Relaxed structures: SrAl2P2

In SrAl2P2, one Al atom in 12 was replaced by Si, Ga or Pb. All runs used one cell of 30 atoms, in which the atoms and the lattice relaxed.

SrAl2P2 (P63/mmc), relaxed in SG4 (VASP):
{"group": "P6_3/mmc", "cell": {"a": 3.869, "c": 17.11}, "sites": [["Al", "4f", "1/3", "2/3", 0.1749], ["P", "4f", "1/3", "2/3", 0.6187], ["Sr", "2a", 0, 0, 0]]}

Si substituting for Al in SrAl2P2 (P63/mmc), 1 in 12, spin-polarized, relaxed in r2SCAN (VASP):
{"group": "P31m", "cell": {"a": 6.735, "c": 17.186}, "sites": [["Al", "1a", 0, 0, 0.6777], ["Al", "2b", "1/3", "2/3", 0.6746], ["Al", "2b", "1/3", "2/3", 0.8225], ["Al", "3c", 0, 0.667, 0.1751], ["Al", "3c", 0, 0.667, 0.3254], ["P", "1a", 0, 0, 0.1187], ["P", "1a", 0, 0, 0.381], ["P", "2b", "1/3", "2/3", 0.1191], ["P", "2b", "1/3", "2/3", 0.3807], ["P", "3c", 0, 0.6704, 0.6227], ["P", "3c", 0, 0.676, 0.8767], ["Si", "1a", 0, 0, 0.8264], ["Sr", "3c", 0, 0.3346, 0.5004], ["Sr", "3c", 0, 0.3347, 0.0004]]}

Si substituting for Al in SrAl2P2 (P63/mmc), 1 in 12, spin-polarized, relaxed in PBEsol (VASP):
{"group": "P31m", "cell": {"a": 6.7, "c": 17.077}, "sites": [["Al", "1a", 0, 0, 0.6777], ["Al", "2b", "1/3", "2/3", 0.6741], ["Al", "2b", "1/3", "2/3", 0.8228], ["Al", "3c", 0, 0.6671, 0.3258], ["Al", "3c", 0, 0.6671, 0.1747], ["P", "1a", 0, 0, 0.1174], ["P", "1a", 0, 0, 0.3824], ["P", "2b", "1/3", "2/3", 0.1179], ["P", "2b", "1/3", "2/3", 0.382], ["P", "3c", 0, 0.6705, 0.6214], ["P", "3c", 0, 0.6762, 0.8779], ["Si", "1a", 0, 0, 0.8269], ["Sr", "3c", 0, 0.3348, 0.5004], ["Sr", "3c", 0, 0.335, 0.0004]]}

Ga substituting for Al in SrAl2P2 (P63/mmc), 1 in 12, relaxed in r2SCAN (VASP):
{"group": "P31m", "cell": {"a": 6.758, "c": 17.243}, "sites": [["Al", "1a", 0, 0, 0.6752], ["Al", "2b", "1/3", "2/3", 0.6763], ["Al", "2b", "1/3", "2/3", 0.8254], ["Al", "3c", 0, 0.6665, 0.1751], ["Al", "3c", 0, 0.6668, 0.3247], ["Ga", "1a", 0, 0, 0.8211], ["P", "1a", 0, 0, 0.1196], ["P", "1a", 0, 0, 0.3809], ["P", "2b", "1/3", "2/3", 0.1195], ["P", "2b", "1/3", "2/3", 0.3808], ["P", "3c", 0, 0.6662, 0.8801], ["P", "3c", 0, 0.6675, 0.6206], ["Sr", "3c", 0, 0.3325, 0.9991], ["Sr", "3c", 0, 0.334, 0.5001]]}

Ga substituting for Al in SrAl2P2 (P63/mmc), 1 in 12, relaxed in PBEsol (VASP):
{"group": "P31m", "cell": {"a": 6.724, "c": 17.108}, "sites": [["Al", "1a", 0, 0, 0.6751], ["Al", "2b", "1/3", "2/3", 0.6756], ["Al", "2b", "1/3", "2/3", 0.8257], ["Al", "3c", 0, 0.6665, 0.1747], ["Al", "3c", 0, 0.6669, 0.3254], ["Ga", "1a", 0, 0, 0.8219], ["P", "1a", 0, 0, 0.1183], ["P", "1a", 0, 0, 0.3821], ["P", "2b", "1/3", "2/3", 0.1182], ["P", "2b", "1/3", "2/3", 0.3819], ["P", "3c", 0, 0.6669, 0.8811], ["P", "3c", 0, 0.6675, 0.6194], ["Sr", "3c", 0, 0.3328, 0.9991], ["Sr", "3c", 0, 0.3341, 0.5003]]}

Ga substituting for Al in SrAl2P2 (P63/mmc), 1 in 12, relaxed in SG4 (VASP):
{"group": "P31m", "cell": {"a": 6.702, "c": 17.079}, "sites": [["Al", "1a", 0, 0, 0.675], ["Al", "2b", "1/3", "2/3", 0.6755], ["Al", "2b", "1/3", "2/3", 0.8257], ["Al", "3c", 0, 0.6666, 0.1748], ["Al", "3c", 0, 0.6669, 0.3254], ["Ga", "1a", 0, 0, 0.8217], ["P", "1a", 0, 0, 0.1185], ["P", "1a", 0, 0, 0.3818], ["P", "2b", "1/3", "2/3", 0.1184], ["P", "2b", "1/3", "2/3", 0.3816], ["P", "3c", 0, 0.6671, 0.8809], ["P", "3c", 0, 0.6674, 0.6197], ["Sr", "3c", 0, 0.3329, 0.9991], ["Sr", "3c", 0, 0.334, 0.5003]]}

Pb substituting for Al in SrAl2P2 (P63/mmc), 1 in 12, spin-polarized, relaxed in r2SCAN (VASP):
{"group": "P31m", "cell": {"a": 6.801, "c": 17.351}, "sites": [["Al", "1a", 0, 0, 0.6541], ["Al", "2b", "1/3", "2/3", 0.6767], ["Al", "2b", "1/3", "2/3", 0.8269], ["Al", "3c", 0, 0.6653, 0.1764], ["Al", "3c", 0, 0.6661, 0.3251], ["P", "1a", 0, 0, 0.1225], ["P", "1a", 0, 0, 0.3792], ["P", "2b", "1/3", "2/3", 0.1212], ["P", "2b", "1/3", "2/3", 0.38], ["P", "3c", 0, 0.6458, 0.8846], ["P", "3c", 0, 0.6627, 0.6193], ["Pb", "1a", 0, 0, 0.8147], ["Sr", "3c", 0, 0.3287, 0.0038], ["Sr", "3c", 0, 0.3328, 0.4973]]}

Pb substituting for Al in SrAl2P2 (P63/mmc), 1 in 12, spin-polarized, relaxed in PBEsol (VASP):
{"group": "P31m", "cell": {"a": 6.759, "c": 17.233}, "sites": [["Al", "1a", 0, 0, 0.6542], ["Al", "2b", "1/3", "2/3", 0.6763], ["Al", "2b", "1/3", "2/3", 0.8272], ["Al", "3c", 0, 0.6653, 0.1758], ["Al", "3c", 0, 0.6662, 0.3254], ["P", "1a", 0, 0, 0.1214], ["P", "1a", 0, 0, 0.3806], ["P", "2b", "1/3", "2/3", 0.1202], ["P", "2b", "1/3", "2/3", 0.3813], ["P", "3c", 0, 0.6481, 0.8857], ["P", "3c", 0, 0.6623, 0.6181], ["Pb", "1a", 0, 0, 0.815], ["Sr", "3c", 0, 0.3291, 0.0042], ["Sr", "3c", 0, 0.3333, 0.497]]}
